Relaxed surfaces of BeSb2Ca2 (I-42d)

Miller indices refer to the conventional cell with roughly a = 6.5 Å, c = 12.6 Å. A slab's termination, or an adsorbate's site, needn't be the most stable one. Unless it was free, the lattice is the bulk crystal's, which may come from another functional.

A (001) slab (8 Be, 16 Ca and 16 Sb atoms), relaxed in r2SCAN:
40
Lattice="9.1312 0 0 0 9.1312 0 0 0 27.544" pbc="T T F"
Be 6.848 6.848 8.452
Ca 2.025 0.019 9.046
Sb 4.416 1.972 9.045
Sb 0.149 2.594 9.045
Ca 2.541 4.546 9.046
Sb 9.031 6.615 8.953
Sb 4.665 7.082 8.953
Ca 7.112 0.448 9.205
Ca 6.584 4.117 9.205
Be 4.565 0.026 10.685
Be 0.001 4.54 10.685
Ca 0.26 2.002 12.166
Ca 4.306 2.563 12.166
Sb 2.061 4.804 12.188
Ca 4.828 6.583 12.198
Ca 8.869 7.114 12.198
Sb 2.504 8.893 12.188
Sb 6.609 0.188 12.266
Sb 7.088 4.377 12.266
Be 6.848 2.283 13.772
Be 2.283 6.848 13.772
Ca 2.548 0.262 15.346
Sb 8.943 2.044 15.278
Sb 4.754 2.522 15.278
Ca 2.017 4.304 15.346
Ca 7.129 4.825 15.378
Sb 4.327 6.627 15.356
Sb 0.239 7.07 15.356
Ca 6.568 8.871 15.378
Be 9.105 -0.001 16.859
Be 4.592 4.566 16.859
Ca 5.014 2.019 18.339
Ca 8.683 2.547 18.339
Sb 6.537 4.715 18.499
Ca 9.112 6.591 18.498
Ca 4.585 7.106 18.498
Sb 7.159 8.982 18.499
Sb 2.049 0.1 18.591
Sb 2.516 4.466 18.591
Be 2.283 2.283 19.092

A (001) slab (4 Be, 8 Ca and 8 Sb atoms), relaxed in r2SCAN with the first 10 atoms held:
20
Lattice="6.4568 0 0 0 6.4568 0 0 0 25.9785" pbc="T T F"
Ca 1.614 1.23 10.641
Sb 4.843 1.946 10.641
Sb 1.614 4.511 10.641
Ca 4.843 5.227 10.641
Be 3.228 3.228 12.206
Sb 1.946 1.614 13.772
Ca 5.227 1.614 13.772
Ca 1.23 4.843 13.772
Sb 4.511 4.843 13.772
Be 3.228 0 15.337
Ca 4.619 1.522 7.469
Sb 1.381 1.708 7.524
Sb 5.076 4.749 7.524
Ca 1.838 4.935 7.469
Be 0 3.228 9.05
Ca 1.68 2.047 16.817
Ca 4.777 4.41 16.817
Sb 4.746 1.29 17.07
Sb 1.71 5.167 17.07
Be 0 0 17.769

A (100) slab (8 Be, 16 Ca and 16 Sb atoms), relaxed in r2SCAN:
40
Lattice="6.4568 0 0 0 12.524 0 0 0 27.9335" pbc="T T F"
Be 0.033 12.467 8.214
Sb 1.516 1.539 8.615
Ca 4.911 7.749 8.795
Sb 5.178 10.831 9.041
Ca 1.311 4.67 9.098
Sb 4.537 4.791 9.108
Ca 2.099 10.87 9.329
Sb 1.643 7.818 9.414
Ca 4.604 1.771 9.488
Be 3.272 6.272 10.737
Be 0.027 9.339 10.802
Ca 1.507 1.542 11.932
Sb 4.851 7.863 12.066
Sb 1.95 4.665 12.321
Ca 5.24 4.724 12.287
Sb 1.296 10.937 12.411
Ca 4.483 10.954 12.425
Sb 4.791 1.559 12.662
Ca 1.651 7.793 12.728
Be 3.215 3.122 13.924
Be 6.444 0.009 14.01
Ca 4.879 7.862 15.206
Sb 1.563 1.572 15.272
Ca 1.254 4.701 15.508
Sb 4.524 4.718 15.523
Ca 2.011 10.931 15.647
Sb 5.179 10.99 15.612
Sb 1.623 7.792 15.868
Ca 4.735 1.589 16.002
Be 3.255 6.316 17.132
Be 0.044 9.383 17.197
Ca 1.376 1.36 18.446
Sb 4.872 7.837 18.519
Ca 5.328 4.785 18.604
Sb 1.308 10.864 18.826
Ca 4.54 10.985 18.835
Sb 1.949 4.824 18.892
Ca 1.683 7.906 19.138
Sb 4.744 1.592 19.318
Be 3.261 3.188 19.719

A (101) slab (12 Be, 24 Ca and 24 Sb atoms), relaxed in r2SCAN:
60
Lattice="6.4568 0 0 0 14.0904 0 0 0 32.2369" pbc="T T F"
Sb 1.223 10.586 7.458
Ca 4.471 10.663 7.58
Ca 1.676 13.407 8.632
Ca 4.792 6.396 8.767
Sb 1.548 5.968 9.157
Sb 4.894 13.202 9.24
Be 0.085 11.195 9.638
Be 2.96 4.156 9.971
Ca 1.992 9.028 10.163
Sb 2.014 1.958 10.302
Sb 5.178 9.013 10.325
Ca 5.27 1.927 10.466
Be 0.053 6.926 11.078
Be 3.262 13.924 11.115
Sb 4.816 4.872 11.492
Sb 1.654 11.933 11.561
Ca 4.875 11.62 12.123
Ca 1.473 4.591 12.277
Sb 1.283 7.565 13.215
Ca 4.45 7.566 13.204
Ca 1.273 0.448 13.257
Sb 4.549 0.464 13.287
Ca 1.634 10.498 14.339
Ca 4.813 3.416 14.352
Sb 1.616 3.089 14.988
Sb 4.854 10.156 14.973
Be 3.241 1.11 15.42
Be 0.006 8.186 15.388
Sb 5.19 6.043 16.071
Ca 2.017 6.058 16.106
Ca 5.246 13.071 16.131
Sb 1.962 13.086 16.166
Be 0.012 3.928 16.817
Be 3.234 10.943 16.849
Sb 4.844 1.95 17.249
Sb 1.626 8.973 17.264
Ca 1.585 1.623 17.884
Ca 4.862 8.631 17.898
Sb 1.321 4.574 18.95
Ca 4.502 4.591 18.98
Ca 1.222 11.563 19.033
Sb 4.511 11.564 19.021
Ca 4.702 0.447 19.96
Ca 1.647 7.509 20.114
Sb 1.588 0.166 20.745
Sb 4.882 7.196 20.675
Be 0.034 5.204 21.122
Be 3.282 12.202 21.159
Ca 2.042 3.112 21.771
Sb 5.242 3.08 21.935
Sb 1.949 10.116 21.912
Ca 5.221 10.101 22.074
Be 6.188 0.882 22.266
Be 3.313 7.933 22.599
Sb 1.666 5.926 22.997
Sb 4.776 13.161 23.08
Ca 1.564 12.733 23.47
Ca 4.905 5.722 23.605
Ca 1.242 8.465 24.657
Sb 4.451 8.543 24.778

A (110) slab (6 Be, 12 Ca and 12 Sb atoms), relaxed in r2SCAN:
30
Lattice="7.7497 0 0 -2.3701 7.3783 0 0 0 26.978" pbc="T T F"
Sb 0.245 2.971 7.474
Ca 2.412 0.783 7.673
Be 2.331 3.913 7.978
Sb 2.661 6.319 7.963
Ca 5.465 4.723 8.127
Ca 6.709 1.106 9.643
Sb 3.867 2.594 9.737
Be 1.606 7.336 10.06
Sb -0.935 6.608 10.278
Ca 1.252 4.382 10.467
Ca 5.166 4.36 12.068
Sb 2.936 6.63 12.137
Be 5.382 7.353 12.322
Ca 2.797 1.108 12.586
Sb -0.041 2.526 12.61
Ca 1.612 4.798 14.392
Sb -1.226 6.215 14.368
Be 6.567 3.664 14.656
Sb 4.121 2.941 14.841
Ca 6.351 0.671 14.91
Ca 2.437 0.693 16.511
Sb 0.25 2.919 16.7
Be 2.791 3.647 16.918
Sb 2.682 6.283 17.241
Ca 5.524 4.795 17.335
Ca 6.65 1.034 18.851
Be 3.516 0.224 19
Sb 3.846 2.63 19.015
Ca 1.227 4.473 19.305
Sb -0.94 6.66 19.504
